Relaxed structures: R-3m Bi(0001) on Fm-3m Cu(111)

1 cell of Bi(0001) on 3 of Cu(111), with [11-20] along [1-21]; the film is strained by −3.4% and −3.4% in the plane and +5.1% along its normal. The learned potential PET-MAD placed the film on the substrate, for up to three pairs of terminations. DFT then relaxed up to 6 Å on each side of the interface, with the rest of the substrate held and the rest of the film rigid, and the same atoms of each slab alone.

The interface (Bi6Cu18), relaxed in r2SCAN+rVV10:
24
Lattice="0 4.3716 0 -3.7859 -2.1858 0 0 0 35.84" pbc="T T F"
Cu -3.785 0.724 6.55
Cu -1.261 0.724 6.55
Cu -2.523 2.909 6.55
Cu -2.524 1.452 8.577
Cu 0 1.452 8.577
Cu -1.262 3.638 8.577
Cu -2.519 0.002 10.61
Cu -3.781 2.188 10.61
Cu -1.257 2.188 10.61
Cu -2.522 -1.455 12.653
Cu -3.778 0.729 12.653
Cu -1.255 0.734 12.654
Cu -1.263 -0.723 14.679
Cu -2.523 1.464 14.7
Cu 0 1.463 14.707
Cu -3.772 -2.178 16.734
Cu -2.529 0.016 16.728
Cu -1.266 2.181 16.731
Bi -1.278 -0.725 19.126
Bi -0.006 1.478 20.879
Bi -2.529 1.474 23.309
Bi -1.259 -0.695 25.023
Bi -3.784 -0.681 27.661
Bi -2.522 1.503 29.338

The strained slab of R-3m Bi(0001) alone (Bi6), relaxed in r2SCAN+rVV10:
6
Lattice="0 4.3716 0 -3.7859 -2.1858 0 0 0 24" pbc="T T F"
Bi -1.278 -0.698 6.846
Bi -0.017 1.486 8.525
Bi -2.539 1.487 11.17
Bi -1.277 -0.7 12.839
Bi -0.016 1.499 15.477
Bi -2.54 1.497 17.154
